Relaxed crystal structures

Sn(TeO3)2 (P21), relaxed in r2SCAN:
{"group": "P2_1", "cell": {"a": 5.532, "b": 5.386, "c": 9.502, "beta": 90.3}, "sites": [["Sn", "2a", 0.2694, 0, 0.2554], ["Te", "2a", 0.2238, 0.9142, 0.6067], ["Te", "2a", 0.2381, 0.4431, 0.9392], ["O", "2a", 0.329, 0.7887, 0.4314], ["O", "2a", 0.9821, 0.7905, 0.1883], ["O", "2a", 0.492, 0.7748, 0.1385], ["O", "2a", 0.1798, 0.2045, 0.0797], ["O", "2a", 0.5828, 0.2033, 0.2814], ["O", "2a", 0.0576, 0.2141, 0.3876]]}

Ge(TeO3)2 (P21), relaxed in r2SCAN:
{"group": "P2_1", "cell": {"a": 5.265, "b": 5.555, "c": 8.88, "beta": 89.97}, "sites": [["Ge", "2a", 0.2677, 0, 0.2543], ["Te", "2a", 0.2174, 0.9009, 0.6115], ["Te", "2a", 0.2374, 0.4506, 0.9469], ["O", "2a", 0.3381, 0.8029, 0.4212], ["O", "2a", 0.9874, 0.814, 0.1977], ["O", "2a", 0.4749, 0.7966, 0.1389], ["O", "2a", 0.1741, 0.1951, 0.0858], ["O", "2a", 0.5674, 0.1939, 0.2762], ["O", "2a", 0.0708, 0.191, 0.3924]]}

Sb2O3(TeO3) (P21), relaxed in r2SCAN:
{"group": "P2_1", "cell": {"a": 5.369, "b": 6.31, "c": 8.664, "beta": 89.98}, "sites": [["Sb", "2a", 0.2754, 0, 0.2606], ["Sb", "2a", 0.1978, 0.8766, 0.6333], ["Te", "2a", 0.2362, 0.4269, 0.9599], ["O", "2a", 0.345, 0.8105, 0.4319], ["O", "2a", 0.9765, 0.8287, 0.1987], ["O", "2a", 0.4666, 0.8044, 0.1197], ["O", "2a", 0.159, 0.1737, 0.076], ["O", "2a", 0.5914, 0.1603, 0.2539], ["O", "2a", 0.0848, 0.1784, 0.4017]]}

Sb2O3(TeO3) (P21), relaxed in r2SCAN:
{"group": "P2_1", "cell": {"a": 5.513, "b": 5.172, "c": 9.553, "beta": 90.54}, "sites": [["Sb", "2a", 0.2603, 0, 0.2511], ["Te", "2a", 0.2335, 0.9474, 0.6099], ["Sb", "2a", 0.246, 0.466, 0.9393], ["O", "2a", 0.3094, 0.8046, 0.4302], ["O", "2a", 0.9844, 0.7877, 0.1955], ["O", "2a", 0.4955, 0.7713, 0.1647], ["O", "2a", 0.2046, 0.187, 0.0767], ["O", "2a", 0.5503, 0.227, 0.297], ["O", "2a", 0.0465, 0.234, 0.3717]]}

PbTeO3 (Cc), relaxed in r2SCAN:
{"group": "Cc", "cell": {"a": 8.299, "b": 11.94, "c": 6.003, "beta": 141.55}, "sites": [["Pb", "4a", 0, 0.3904, 0], ["Te", "4a", 1.0077, 0.8663, 0.9667], ["O", "4a", 0.2848, 0.9526, 0.3745], ["O", "4a", 0.7889, 0.9695, 0.586], ["O", "4a", 0.1789, 0.8055, 0.9067]]}

Sn(TeO3)2 (Pc), relaxed in r2SCAN:
{"group": "Pn", "cell": {"a": 5.552, "b": 9.701, "c": 5.342, "beta": 91.22}, "sites": [["Sn", "2a", 0, 0.2558, 0], ["Te", "2a", 0.5193, 0.3873, 0.4271], ["Te", "2a", 0.4805, 0.0665, 0.9224], ["O", "2a", 0.9923, 0.4327, 0.7931], ["O", "2a", 0.7172, 0.1826, 0.7864], ["O", "2a", 0.2282, 0.1622, 0.7545], ["O", "2a", 0.9974, 0.0627, 0.1649], ["O", "2a", 0.3248, 0.302, 0.1811], ["O", "2a", 0.8094, 0.345, 0.2756]]}

ZnTeO3 (P63), relaxed in r2SCAN:
{"group": "P6_3", "cell": {"a": 5.613, "c": 5.417}, "sites": [["Zn", "2a", 0, 0, 0], ["Te", "2b", "1/3", "2/3", 0.9264], ["O", "6c", 0.1837, 0.329, 0.759]]}
